Relaxed structures: I4/mmm In(101) on Fm-3m BaO(100)

5 cells of In(101) on 3 of BaO(100), with [1-3-1] along [001]; the film is strained by −0.4% and −3.9% in the plane and +3.6% along its normal. The learned potential PET-MAD placed the film on the substrate, for up to three pairs of terminations. DFT then relaxed up to 6 Å on each side of the interface, with the rest of the substrate held and the rest of the film rigid, and the same atoms of each slab alone.

The interface (Ba21In25O21), relaxed in r2SCAN+rVV10:
67
Lattice="3.9007 3.9007 0 -7.8013 3.9007 0 0 0 44.8" pbc="T T F"
Ba -3.901 3.9 6.982
Ba 0 3.9 6.982
Ba 3.9 3.9 6.982
O -1.955 1.942 7.12
O -5.856 5.843 7.12
O -1.955 5.843 7.12
O -0.007 0.004 9.653
Ba -1.947 1.954 9.711
Ba 1.953 1.954 9.711
O -3.908 3.905 9.653
O -0.007 3.905 9.653
Ba -1.947 5.855 9.711
Ba 0 0 12.492
O -1.95 1.95 12.492
O 1.95 1.95 12.492
Ba -3.901 3.901 12.492
Ba 0 3.901 12.492
O -1.95 5.851 12.492
O 0 0 15.25
Ba -1.95 1.95 15.25
Ba 1.95 1.95 15.25
O -3.901 3.901 15.25
O 0 3.901 15.25
Ba -1.95 5.851 15.25
Ba 0 0 18.008
O -1.95 1.95 18.008
O 1.95 1.95 18.008
Ba -3.901 3.901 18.008
Ba 0 3.901 18.008
O -1.95 5.851 18.008
Ba -5.849 5.85 20.716
Ba -1.942 1.943 20.8
O -7.796 3.9 20.814
O -3.866 3.867 20.808
O -0.028 3.934 20.806
Ba -1.956 5.856 20.801
O -5.843 5.852 23.226
Ba 0.085 3.817 23.508
Ba -3.983 3.982 23.513
O -1.933 1.945 23.572
Ba -7.799 3.9 23.608
O -1.953 5.852 23.582
In -2.147 2.147 25.931
In -1.755 5.641 25.935
In 0.797 3.11 26.991
In -4.663 4.666 27.018
In -3.899 7.783 27.216
In -1.034 3.82 29.392
In -4.071 2.933 29.473
In 2.103 4.665 29.63
In 1.408 1.481 29.686
In -3.236 6.054 29.677
In -0.157 1.905 32.374
In -5.618 3.465 32.374
In -2.497 4.245 32.374
In 0.623 5.025 32.374
In -4.838 6.586 32.374
In -1.956 2.409 35.125
In 1.164 3.189 35.125
In -7.417 3.969 35.125
In -4.297 4.749 35.125
In -1.176 5.529 35.125
In -3.752 2.931 37.892
In -0.632 3.711 37.892
In 2.489 4.491 37.892
In -6.093 5.271 37.892
In -2.972 6.051 37.892

The strained slab of I4/mmm In(101) alone (In25), relaxed in r2SCAN+rVV10:
25
Lattice="3.9007 3.9007 0 -7.8013 3.9007 0 0 0 25.6" pbc="T T F"
In -2.215 2.42 7.301
In 0.906 3.2 7.299
In -7.675 3.978 7.299
In -4.555 4.759 7.302
In -1.435 5.539 7.305
In 1.428 1.434 10.03
In -4.032 2.994 10.033
In -0.912 3.773 10.032
In 2.208 4.553 10.03
In -3.253 6.116 10.032
In -0.378 1.944 12.789
In -5.839 3.504 12.789
In -2.718 4.284 12.789
In 0.402 5.064 12.789
In -5.059 6.625 12.789
In -2.178 2.448 15.54
In 0.943 3.228 15.54
In -7.638 4.008 15.54
In -4.518 4.788 15.54
In -1.397 5.568 15.54
In -3.973 2.97 18.307
In -0.853 3.75 18.307
In 2.268 4.53 18.307
In -6.314 5.31 18.307
In -3.193 6.09 18.307
